Relaxed structures from a DFT study of these cases:
- Ti in place of one Si atom in the top plane of the Co/Si-terminated CoSi2(110) surface
- Ti in place of one Si atom 1.9 Å below the Co/Si-terminated CoSi2(110) surface
- Ti in place of one Si atom 3.8 Å below the Co/Si-terminated CoSi2(110) surface

They can include metastable forms, forms that only their symmetry keeps from distorting, and reference structures, such as a clean host or a free molecule. Many lattices were held, and may come from another functional. Learned potentials proposed many of the starting structures, and made any amorphous part.

A slab (24 Co, 47 Si and 1 Ti atoms), relaxed in rev-vdW-DF2 with the first 24 atoms held:
72
Lattice="9.2596 0 0 -3.0865 8.73 0 0 0 23" pbc="T T F"
Si 0.772 1.091 5.5
Co 3.086 1.091 5.5
Si 5.401 1.091 5.5
Co 0 3.274 5.5
Si 2.315 3.274 5.5
Si 6.945 3.274 5.5
Si -0.772 5.456 5.5
Si 3.858 5.456 5.5
Co 6.173 5.456 5.5
Si 0.772 7.639 5.5
Co 3.086 7.639 5.5
Si 5.402 7.639 5.5
Co 0 0 7.39
Si 2.315 0 7.39
Si 6.945 0 7.39
Si -0.772 2.183 7.39
Si 3.858 2.183 7.39
Co 6.173 2.183 7.39
Si 0.772 4.365 7.39
Co 3.087 4.365 7.39
Si 5.401 4.365 7.39
Si -2.315 6.548 7.39
Co 0 6.548 7.39
Si 2.315 6.548 7.39
Si 0.775 1.087 9.286
Co 3.091 1.089 9.294
Si 5.406 1.093 9.294
Co -0.001 3.266 9.31
Si 2.315 3.268 9.275
Si 6.948 3.269 9.291
Si -0.772 5.453 9.283
Si 3.86 5.458 9.279
Co 6.175 5.458 9.274
Si 0.77 7.636 9.287
Co 3.088 7.641 9.264
Si 5.402 7.645 9.287
Si 2.311 6.544 11.137
Co -0.002 0.009 11.18
Si -0.749 2.221 11.248
Si 3.854 2.156 11.211
Co 6.188 2.183 11.193
Si 0.761 4.347 11.213
Co 3.086 4.359 11.152
Si 5.403 4.359 11.152
Co -0.005 6.536 11.172
Si 6.941 6.537 11.174
Si -0.756 8.728 11.201
Si 3.858 8.729 11.154
Si 2.372 3.336 13.032
Co 6.154 5.429 13.045
Co 3.08 7.625 12.996
Si 0.727 1.026 13.051
Co 3.041 1.083 13.116
Si 5.378 1.062 13.074
Si 6.964 3.257 13.101
Si -0.779 5.431 13.062
Si 3.844 5.46 13.07
Si 0.775 7.622 13.08
Si 5.402 7.633 13.104
Co 0.057 3.3 13.2
Co 6.136 2.128 14.913
Si 5.335 4.308 14.897
Co 3.058 4.359 14.938
Si -2.281 6.54 14.882
Co 0.085 6.451 14.896
Si 3.88 8.658 14.935
Si 8.332 2.179 15.04
Si 2.414 6.561 14.982
Co -3.028 8.715 14.974
Si 3.944 2.11 15.099
Si -0.665 8.566 15.053
Ti 1.512 2.257 15.186

A slab (24 Co, 47 Si and 1 Ti atoms), relaxed in rev-vdW-DF2 with the first 24 atoms held:
72
Lattice="9.2596 0 0 -3.0865 8.73 0 0 0 23" pbc="T T F"
Si 0.772 1.091 5.5
Co 3.086 1.091 5.5
Si 5.401 1.091 5.5
Co 0 3.274 5.5
Si 2.315 3.274 5.5
Si 6.945 3.274 5.5
Si -0.772 5.456 5.5
Si 3.858 5.456 5.5
Co 6.173 5.456 5.5
Si 0.772 7.639 5.5
Co 3.086 7.639 5.5
Si 5.402 7.639 5.5
Co 0 0 7.39
Si 2.315 0 7.39
Si 6.945 0 7.39
Si -0.772 2.183 7.39
Si 3.858 2.183 7.39
Co 6.173 2.183 7.39
Si 0.772 4.365 7.39
Co 3.087 4.365 7.39
Si 5.401 4.365 7.39
Si -2.315 6.548 7.39
Co 0 6.548 7.39
Si 2.315 6.548 7.39
Si 0.772 1.093 9.285
Co 3.091 1.092 9.276
Si 5.408 1.093 9.291
Co 0 3.274 9.298
Si 2.314 3.274 9.285
Si 6.945 3.275 9.285
Si -0.772 5.456 9.285
Si 3.855 5.456 9.286
Co 6.172 5.46 9.276
Si 0.772 7.636 9.286
Co 3.086 7.639 9.29
Si 5.4 7.646 9.291
Si 5.394 4.354 11.15
Si -0.78 8.721 11.15
Co -0.005 0.012 11.187
Si -0.769 2.188 11.196
Si 3.863 2.191 11.158
Co 6.185 2.183 11.187
Si 0.765 4.357 11.205
Co 3.076 4.365 11.174
Co 0.002 6.539 11.174
Si -2.309 6.556 11.157
Si 2.317 6.552 11.188
Si 3.851 8.722 11.193
Co 3.087 1.084 12.985
Co 6.163 5.455 12.985
Si 0.769 1.081 13.117
Si 5.39 1.106 13.098
Co 0.01 3.291 13.131
Si 2.331 3.281 13.113
Si 6.933 3.27 13.117
Si -0.773 5.475 13.113
Si 3.86 5.451 13.078
Si 0.764 7.64 13.078
Co 3.082 7.635 13.093
Si 5.416 7.635 13.098
Si 6.96 0.024 14.936
Si 2.332 0.083 14.944
Co 3.151 4.352 14.946
Si 5.471 4.411 14.944
Si 2.272 6.49 14.927
Co -0.037 6.606 14.946
Si 3.79 2.147 14.957
Si 8.441 2.12 14.967
Co 6.122 2.179 14.965
Si 6.93 6.473 14.956
Co 6.184 8.682 14.964
Ti 0.739 4.321 15.119

A slab (24 Co, 47 Si and 1 Ti atoms), relaxed in rev-vdW-DF2 with the first 24 atoms held:
72
Lattice="9.2596 0 0 -3.0865 8.73 0 0 0 23" pbc="T T F"
Si 0.772 1.091 5.5
Co 3.086 1.091 5.5
Si 5.401 1.091 5.5
Co 0 3.274 5.5
Si 2.315 3.274 5.5
Si 6.945 3.274 5.5
Si -0.772 5.456 5.5
Si 3.858 5.456 5.5
Co 6.173 5.456 5.5
Si 0.772 7.639 5.5
Co 3.086 7.639 5.5
Si 5.402 7.639 5.5
Co 0 0 7.39
Si 2.315 0 7.39
Si 6.945 0 7.39
Si -0.772 2.183 7.39
Si 3.858 2.183 7.39
Co 6.173 2.183 7.39
Si 0.772 4.365 7.39
Co 3.087 4.365 7.39
Si 5.401 4.365 7.39
Si -2.315 6.548 7.39
Co 0 6.548 7.39
Si 2.315 6.548 7.39
Si 0.766 1.083 9.297
Co 3.082 1.09 9.281
Si 5.398 1.096 9.287
Co 0 3.269 9.28
Si 2.315 3.274 9.29
Si 6.945 3.259 9.298
Co 6.175 5.443 9.285
Si -0.766 5.454 9.286
Si 3.857 5.454 9.288
Si 0.757 7.634 9.299
Co 3.073 7.637 9.285
Si 5.387 7.618 9.267
Si 2.311 0 11.182
Si -0.77 2.179 11.182
Si 3.855 2.19 11.17
Co 6.164 2.175 11.192
Si 0.78 4.364 11.17
Co 3.093 4.375 11.178
Si 5.405 4.36 11.186
Co -0.004 6.536 11.192
Si 2.309 6.549 11.186
Si 6.946 6.541 11.175
Si 3.851 8.729 11.175
Co 6.149 8.696 11.162
Co 3.136 1.096 13.043
Co -0.012 3.321 13.043
Si 5.449 1.118 13.148
Si 2.336 3.302 13.121
Si 6.943 3.26 13.121
Si 3.851 5.446 13.11
Si -0.762 5.509 13.148
Co 6.176 5.454 13.059
Si 0.76 7.632 13.12
Co 3.084 7.641 13.059
Si 5.395 7.63 13.119
Ti 0.767 1.085 13.155
Si 6.958 0.027 14.94
Si 5.401 4.383 14.94
Si -2.295 6.567 14.941
Si 2.331 6.552 14.939
Co 0.001 0 15.032
Si 2.383 0.009 15.012
Si 3.84 2.164 14.961
Co 6.174 2.217 15.02
Si -0.785 2.25 15.013
Si 0.761 4.34 14.961
Co 3.101 4.385 15.005
Co 0.032 6.559 15.02

A slab (24 Co, 47 Si and 1 Ti atoms), relaxed in rev-vdW-DF2 with the first 24 atoms held:
72
Lattice="9.2596 0 0 -3.0865 8.73 0 0 0 23" pbc="T T F"
Si 0.772 1.091 5.5
Co 3.086 1.091 5.5
Si 5.401 1.091 5.5
Co 0 3.274 5.5
Si 2.315 3.274 5.5
Si 6.945 3.274 5.5
Si -0.772 5.456 5.5
Si 3.858 5.456 5.5
Co 6.173 5.456 5.5
Si 0.772 7.639 5.5
Co 3.086 7.639 5.5
Si 5.402 7.639 5.5
Co 0 0 7.39
Si 2.315 0 7.39
Si 6.945 0 7.39
Si -0.772 2.183 7.39
Si 3.858 2.183 7.39
Co 6.173 2.183 7.39
Si 0.772 4.365 7.39
Co 3.087 4.365 7.39
Si 5.401 4.365 7.39
Si -2.315 6.548 7.39
Co 0 6.548 7.39
Si 2.315 6.548 7.39
Si 0.772 1.08 9.299
Co 3.095 1.103 9.278
Si 5.408 1.096 9.293
Co 0.001 3.271 9.281
Si 2.317 3.281 9.293
Si 6.936 3.267 9.298
Si 3.855 5.446 9.298
Co 6.164 5.443 9.298
Si -0.763 5.465 9.296
Si 0.761 7.636 9.3
Co 3.084 7.639 9.281
Si 5.406 7.65 9.296
Co -0.009 0.048 11.218
Si 2.333 0.026 11.19
Si 3.853 2.176 11.187
Co 6.161 2.175 11.206
Si 8.465 2.23 11.175
Si 0.769 4.363 11.181
Co 3.083 4.351 11.206
Si 5.396 4.358 11.212
Si 2.367 6.542 11.175
Co 0.047 6.555 11.218
Si 3.856 8.727 11.181
Ti -2.309 6.556 11.254
Co -0.002 3.262 13.05
Co 3.075 7.634 13.05
Co 3.097 1.107 13.063
Si 5.408 1.097 13.139
Si 6.939 3.236 13.141
Si 2.317 3.283 13.139
Si 3.823 5.439 13.14
Si 0.777 1.083 13.15
Co 6.153 5.429 13.175
Si -0.727 5.457 13.157
Si 0.761 7.643 13.151
Si 5.386 7.683 13.157
Si -2.261 6.626 14.905
Co 0.001 0.029 15.028
Si 2.346 0.046 15.003
Co 6.18 2.145 15.018
Si -0.762 2.226 14.988
Si 3.835 2.152 15.001
Si 0.723 4.337 14.978
Si 5.328 4.262 14.956
Co 3.048 4.361 15.018
Co 0.026 6.56 15.028
Si 2.351 6.573 14.988
Si 3.847 8.676 14.978
